Relaxed structures: I4/mmm In(101) on Imm2 Cu2SnTe3(010)

11 cells of In(101) on 4 of Cu2SnTe3(010), with [1-2-1] along [100]; the film is strained by +2.6% and −2.4% in the plane and +0.1% along its normal. The learned potential PET-MAD placed the film on the substrate, for up to three pairs of terminations. DFT then relaxed up to 6 Å on each side of the interface, with the rest of the substrate held and the rest of the film rigid, and the same atoms of each slab alone.

The interface (Cu16In55Sn8Te24), relaxed in r2SCAN+rVV10:
103
Lattice="8.6988 0 0 0 12.0772 0 0 0 38.4" pbc="T T F"
Te 2.164 4.525 7.029
Te 6.513 4.525 7.029
Te 2.164 10.563 7.029
Te 6.513 10.563 7.029
Cu 4.34 5.583 7.737
Cu 8.689 5.583 7.737
Cu 4.34 11.622 7.737
Cu 8.689 11.622 7.737
Sn 2.167 3.203 9.432
Sn 6.516 3.203 9.432
Sn 2.167 9.242 9.432
Sn 6.516 9.242 9.432
Te 4.342 1.366 9.477
Te 8.692 1.366 9.477
Te 4.342 7.404 9.477
Te 8.692 7.404 9.477
Cu 0 0.004 11.664
Cu 4.35 0.004 11.664
Cu 0 6.043 11.664
Cu 4.35 6.043 11.664
Te 2.175 4.703 11.784
Te 6.524 4.703 11.784
Te 2.175 10.741 11.784
Te 6.524 10.741 11.784
Te 4.33 1.701 13.539
Te 0.019 7.742 13.54
Te 4.367 7.79 13.515
Te 8.656 1.661 13.611
Cu 2.131 2.991 13.707
Cu 6.502 3.032 13.741
Cu 6.559 9.082 13.748
Cu 2.18 9.085 13.758
Sn 4.393 0.085 15.795
Sn 8.651 6.174 15.825
Sn 4.267 6.258 15.803
Te 2.153 4.326 15.932
Te 6.404 4.355 15.97
Te 6.596 10.332 16.017
Te 2.191 10.361 16.022
Sn 0.036 0.261 16.054
Te 4.17 1.603 18.167
Te 0.144 7.704 18.201
Te 4.3 7.741 18.228
Te 8.584 2.138 18.336
Cu 6.565 8.975 18.262
Cu 6.211 3.273 18.417
Cu 2.189 3.401 18.438
Cu 2.202 9.331 18.445
In 4.183 4.882 19.49
In 3.125 11.288 20.125
In 1.145 5.306 20.172
In 6.179 10.762 20.191
In 6.976 4.732 20.563
In 0.009 0.27 20.742
In 6.716 7.719 20.773
In 5.912 1.831 20.914
In 0.838 9.259 20.887
In 2.495 2.251 21.057
In 3.23 7.24 21.352
In 4.903 11.245 22.983
In 0.604 3.743 23.061
In 1.826 0.18 23.407
In 0.245 6.942 23.354
In 7.925 10.141 23.383
In 7.487 1.286 23.523
In 4.32 2.22 23.544
In 6.396 4.767 23.46
In 3.307 5.185 23.499
In 5.522 7.946 23.499
In 2.61 9.247 23.516
In 3.732 0.381 26.124
In 0.569 1.479 26.124
In 6.104 2.577 26.124
In 2.941 3.675 26.124
In 8.477 4.772 26.124
In 5.313 5.87 26.124
In 2.15 6.968 26.124
In 7.686 8.066 26.124
In 4.523 9.164 26.124
In 1.359 10.262 26.124
In 6.895 11.36 26.124
In 5.609 0.704 28.748
In 2.446 1.802 28.748
In 7.982 2.9 28.748
In 4.819 3.998 28.748
In 1.655 5.095 28.748
In 7.191 6.193 28.748
In 4.028 7.291 28.748
In 0.865 8.389 28.748
In 6.4 9.487 28.748
In 3.237 10.585 28.748
In 0.074 11.683 28.748
In 7.498 1.044 31.443
In 4.335 2.142 31.443
In 1.172 3.24 31.443
In 6.707 4.338 31.443
In 3.544 5.436 31.443
In 0.381 6.534 31.443
In 5.916 7.632 31.443
In 2.753 8.73 31.443
In 8.289 9.828 31.443
In 5.126 10.926 31.443
In 1.962 12.023 31.443

The strained slab of I4/mmm In(101) alone (In55), relaxed in r2SCAN+rVV10:
55
Lattice="8.6988 0 0 0 12.0772 0 0 0 24" pbc="T T F"
In 8.513 0.058 6.695
In 5.348 1.146 6.698
In 2.185 2.252 6.695
In 7.724 3.345 6.699
In 4.567 4.436 6.692
In 1.407 5.543 6.7
In 6.943 6.632 6.702
In 3.784 7.737 6.7
In 0.614 8.833 6.699
In 6.152 9.932 6.7
In 2.977 11.032 6.697
In 1.752 0.276 9.353
In 7.289 1.375 9.355
In 4.123 2.471 9.354
In 0.963 3.572 9.356
In 6.5 4.666 9.357
In 3.343 5.762 9.353
In 0.18 6.865 9.357
In 5.715 7.962 9.356
In 2.55 9.059 9.355
In 8.083 10.161 9.355
In 4.917 11.257 9.354
In 3.689 0.547 12.001
In 0.526 1.645 12.001
In 6.061 2.743 12.001
In 2.898 3.841 12.001
In 8.434 4.939 12.001
In 5.27 6.037 12.001
In 2.107 7.135 12.001
In 7.643 8.233 12.001
In 4.48 9.331 12.001
In 1.316 10.429 12.001
In 6.852 11.527 12.001
In 5.566 0.87 14.625
In 2.403 1.968 14.625
In 7.939 3.066 14.625
In 4.776 4.164 14.625
In 1.612 5.262 14.625
In 7.148 6.36 14.625
In 3.985 7.458 14.625
In 0.822 8.556 14.625
In 6.357 9.654 14.625
In 3.194 10.752 14.625
In 0.031 11.849 14.625
In 1.919 0.113 17.319
In 7.455 1.211 17.319
In 4.292 2.309 17.319
In 1.129 3.406 17.319
In 6.664 4.504 17.319
In 3.501 5.602 17.319
In 0.338 6.7 17.319
In 5.873 7.798 17.319
In 2.71 8.896 17.319
In 8.246 9.994 17.319
In 5.083 11.092 17.319
